Relaxed surfaces of CuGa3As2Te2 (Fmm2)

Miller indices refer to the conventional cell with roughly a = 8.2 Å, b = 8.2 Å, c = 11.6 Å. A slab's termination, or an adsorbate's site, needn't be the most stable one. Unless it was free, the lattice is the bulk crystal's, which may come from another functional.

A (100) slab (6 As, 3 Cu, 9 Ga and 6 Te atoms), relaxed in r2SCAN+rVV10 with the first 8 atoms held:
24
Lattice="7.0819 0 0 -2.4577 6.6418 0 0 0 24.5907" pbc="T T F"
As 3.362 2.59 11.24
Ga 3.3 0.168 11.296
Ga 5.612 3.489 11.296
As -1.408 5.911 11.351
Te -0.126 2.52 13.351
Ga 2.401 3.259 13.351
Te 2.217 5.886 13.351
Cu -2.432 6.624 13.351
As 3.225 2.685 6.765
As -1.539 6.002 7.031
Ga 3.034 0.465 7.563
Ga 5.241 3.634 7.563
Cu 2.565 3.145 9.039
Te -0.038 2.609 9.218
Te 2.164 5.772 9.218
Ga -2.401 6.602 9.229
As -1.357 5.876 15.308
Ga 3.347 0.147 15.516
As 3.382 2.576 15.456
Ga 5.648 3.452 15.516
Ga 6.762 0.223 16.918
Cu 1.939 3.581 16.923
Te -0.229 2.652 17.734
Te 2.058 5.936 17.734

A (110) slab (8 As, 4 Cu, 12 Ga and 8 Te atoms), relaxed in r2SCAN+rVV10:
32
Lattice="5.7677 0 0 0 11.624 0 0 0 25.8722" pbc="T T F"
As 1.698 1.903 7.147
Te 3.55 3.851 7.085
Ga 0.915 7.217 8.48
Ga 5.554 2.765 8.558
Cu 2.906 5.642 8.804
Ga 2.604 0.564 8.95
Te 1.365 10.038 9.688
As 4.343 7.182 9.84
As 4.466 1.341 10.212
Te 1.251 4.337 10.175
Ga 2.882 8.501 11.321
Cu 0.27 0.017 11.398
Ga 2.915 2.706 11.567
Ga 5.569 6.032 11.582
Te 4.449 10.166 12.731
As 1.484 7.172 12.921
As 1.445 1.36 12.951
Te 4.247 4.354 13.141
Ga 3.128 0.22 14.29
Ga 0.013 8.518 14.305
Cu 2.659 5.829 14.475
Ga 0.047 2.689 14.551
As 4.23 7.153 15.66
Te 1.678 10.149 15.697
As 4.354 1.37 16.032
Te 1.563 4.226 16.184
Ga 0.325 6.376 16.922
Cu 0.022 11.454 17.068
Ga 3.143 8.577 17.314
Ga 2.014 1.405 17.392
As 1.231 7.715 18.725
Te 5.147 9.663 18.787

A (112) slab (12 As, 6 Cu, 18 Ga and 12 Te atoms), relaxed in r2SCAN+rVV10 with the first 16 atoms held:
48
Lattice="5.7677 0 0 -0.1796 16.3753 0 0 0 24.7772" pbc="T T F"
Ga -0.045 8.011 11.224
Ga -0.135 16.199 11.224
As 4.264 6.077 11.28
As 4.253 14.209 11.336
Te 4.329 2.001 11.38
Te 4.277 10.215 11.353
Ga 0 4.202 11.507
Cu -0.09 12.336 11.453
Ga 2.884 5.98 13.271
As 1.335 12.233 13.327
Ga 2.794 14.168 13.271
As 1.504 3.991 13.383
Te 1.401 8.157 13.427
Te 1.349 16.372 13.4
Cu 2.929 2.117 13.499
Ga 2.839 10.359 13.553
As 4.072 1.896 6.942
Te 4.19 6.116 6.857
Te 4.072 14.31 6.991
As 4.053 10.058 7.064
Cu 5.388 0.125 7.701
Ga 5.182 3.839 7.668
Ga 5.145 12.094 7.702
Ga 5.402 8.192 7.792
Ga 2.924 1.802 9.06
Cu 3.055 6.149 9.218
Ga 2.747 10.003 9.157
As 1.211 16.302 9.194
Te 1.482 4.099 9.283
As 1.47 7.949 9.3
Te 1.365 12.257 9.351
Ga 2.856 14.529 9.353
As 4.425 1.985 15.301
Ga 0.048 3.953 15.362
As 4.396 10.119 15.423
Ga 0.002 12.164 15.413
Te 4.391 6.228 15.462
Te 4.19 14.305 15.537
Ga 0.154 0.089 15.725
Cu 0.189 8.304 15.74
Ga 2.722 1.787 16.945
Ga 2.551 10.101 16.994
Ga 2.354 6.412 17.101
Cu 2.238 14.461 17.12
Te 1.38 4.052 17.675
Te 1.227 12.229 17.741
As 1.376 0.04 17.797
As 1.269 8.313 17.898

A (100) slab (10 As, 5 Cu, 15 Ga and 10 Te atoms), relaxed in r2SCAN+rVV10 with the first 16 atoms held:
40
Lattice="7.0819 0 0 -2.4577 6.6418 0 0 0 32.8108" pbc="T T F"
Te -0.126 2.52 13.351
Ga 2.401 3.259 13.351
Te 2.217 5.886 13.351
Cu -2.432 6.624 13.351
Ga 3.3 0.168 15.406
Ga 5.612 3.489 15.406
As -1.408 5.911 15.35
As 3.362 2.59 15.461
Te -0.096 2.565 17.461
Cu 2.338 3.303 17.461
Te 2.186 5.841 17.461
Ga -2.369 6.58 17.461
Ga 3.3 0.168 19.516
As 3.362 2.59 19.46
Ga 5.612 3.489 19.516
As -1.408 5.911 19.571
As 3.223 2.687 6.709
As -1.55 6.01 7.01
Ga 3.023 0.479 7.535
Ga 5.224 3.641 7.535
Cu 2.554 3.152 8.979
Te -0.045 2.623 9.186
Te 2.148 5.774 9.186
Ga -2.421 6.616 9.201
As 3.354 2.596 11.175
Ga 3.285 0.154 11.272
Ga 5.62 3.507 11.272
As -1.448 5.939 11.336
Te -0.137 2.53 21.624
Ga 2.411 3.252 21.584
Te 2.204 5.892 21.624
Cu -2.444 6.632 21.565
As -1.374 5.887 23.541
As 3.368 2.585 23.709
Ga 3.329 0.159 23.783
Ga 5.63 3.465 23.783
Ga 6.75 0.231 25.164
Cu 1.932 3.586 25.183
Te -0.236 2.657 25.994
Te 2.051 5.941 25.994
